Trigonal BaYCu2Ge2 from first principles

The starting structure is a guess, made by putting other elements into a known structure and scaling its cell.

Structure relaxed by r2SCAN in our DFT code. Relaxed separately: PBEsol (our DFT code).

Computing times, on virtual CPUs of a shared AMD EPYC server
Method | k-points | One run
r2SCAN (our DFT code) | 10×10×5 | 55 s on 1 CPU
PBEsol (our DFT code) | 10×10×5 | 41 s on 1 CPU
OFR2 (VASP) | 10×10×5 | not given
MS2 (GPAW) | 10×10×5 | not given
HSE06 (our DFT code) | 8×8×4 | 59 s on 4 CPUs
HSE12+SOC (our DFT code) | 8×8×4 | 2 min on 16 CPUs
One run is the wall time to compute the 6-atom cell from scratch, at fixed geometry with those k-points, plus any analysis of its bands, orbitals and charges, which differs between methods.

The plasma energy is the unscreened one, from the bands' slopes on the Fermi surface, which was sampled on a fine grid of its own, and not on the k-mesh. It is not the plasmon's energy, which is shifted by transitions between bands. Among metals that have been measured, Drude fits to optical data mostly come within 10% of such values for simple and noble metals. They are up to about 40% lower for transition metals and their compounds, and lower still for strongly correlated ones. The mean over directions is a root mean square. The product ρλ of resistivity and mean free path follows from the Fermi surface alone, which was sampled on a fine grid of its own, and not on the k-mesh. It assumes one mean free path λ for all electrons, and gives neither ρ nor λ by itself. The smaller it is, the less resistivity a thin film's or wire's surfaces add. As a guide to real films it is rough: among metals that have been measured, fits to resistivity against thickness match it for some, and are larger for most, at times tenfold. The mean over directions is a harmonic one.

Method | Formation energy (eV/atom) | Volume per atom (Å³) | Drude plasma energy (mean over directions), in eV | Resistivity times mean free path, ρλ (mean over directions), in 10⁻¹⁶ Ω m²
r2SCAN | −0.613 | 22.17 | 3.13 | 24.1
PBEsol | −0.580 | 21.44 | 3.16 | 23.9

It has no band gap in r2SCAN. It has none in HSE06 or HSE12+SOC either.

At 0 K, PBEsol finds an imaginary vibration in a supercell of 192 atoms, which may only come from too few k-points.

The crystal is trigonal (P-3m1). Its primitive cell in extended XYZ format, in Å:
6
Lattice="4.3474 0 0 -2.1737 3.7649 0 0 0 8.1288" pbc="T T T"
Cu 0 2.51 2.544
Cu 2.174 1.255 5.585
Ge 0 2.51 5.719
Ge 2.174 1.255 2.41
Y 0 0 4.064
Ba 0 0 0